Relaxed point defects in RbScW2O8 (P-3m1)

Each is one defect in a periodic cell, named by the atoms that it adds and removes. Nearby atoms may have rearranged, and its site needn't be the most stable one. Unless it was free, the lattice is the bulk crystal's, which may come from another functional.

One O vacancy (O47Rb6Sc6W12), relaxed in r2SCAN:
71
Lattice="-8.7496 -5.0516 0 8.7496 -5.0516 0 0 0 15.0788" pbc="T T T"
Rb -2.993 -5.007 0.012
Rb 2.993 -5.007 0.012
Rb 0 -0.088 0.012
O -2.917 -1.684 0.224
O 2.917 -1.684 0.224
W -2.917 -1.684 1.965
W 2.917 -1.684 1.965
W 0 -6.735 2.317
O 0 -8.506 2.456
O -1.533 -5.85 2.456
O 1.533 -5.85 2.456
O -4.394 -5.845 2.534
O 4.394 -5.845 2.534
O -2.968 -3.376 2.534
O 2.968 -3.376 2.534
O -1.426 -0.882 2.534
O 1.426 -0.882 2.534
Sc -2.928 -5.045 3.781
Sc 2.928 -5.045 3.781
Sc 0 -0.014 3.781
O -2.924 -6.728 5.014
O 2.924 -6.728 5.014
O -7.294 -4.22 5.014
O -1.468 -4.206 5.014
O 1.468 -4.206 5.014
O 7.294 -4.22 5.014
O -4.357 -4.22 5.063
O 4.357 -4.22 5.063
O 0 -1.663 5.063
W -2.915 -8.418 5.598
W 2.915 -8.418 5.598
W 0 -3.37 5.598
O -2.886 -8.401 7.337
O 2.886 -8.401 7.337
O 0 -3.403 7.337
Rb 0 -10.082 7.531
Rb -2.898 -5.062 7.531
Rb 2.898 -5.062 7.531
O 0 -6.735 7.742
O -2.917 -1.684 7.74
O 2.917 -1.684 7.74
W 0 -6.735 9.479
W -2.917 -1.684 9.478
W 2.917 -1.684 9.478
O 0 -8.432 10.046
O -7.299 -5.881 10.045
O -4.36 -5.893 10.045
O -1.469 -5.887 10.046
O 1.469 -5.887 10.046
O 4.36 -5.893 10.045
O 7.299 -5.881 10.045
O -2.909 -3.381 10.045
O 2.909 -3.381 10.045
Sc -2.916 -5.052 11.292
Sc 2.916 -5.052 11.292
Sc 0 0.001 11.292
O -4.368 -4.214 12.533
O 4.368 -4.214 12.533
O 0 -1.675 12.533
O -1.438 -9.262 12.552
O 1.438 -9.262 12.552
O -2.907 -6.717 12.552
O 2.907 -6.717 12.552
O -1.469 -4.227 12.552
O 1.469 -4.227 12.552
W -2.915 -8.418 13.105
W 2.915 -8.418 13.105
W 0 -3.37 13.105
O -5.828 -3.371 14.842
O 0 -3.362 14.842
O 5.828 -3.371 14.842
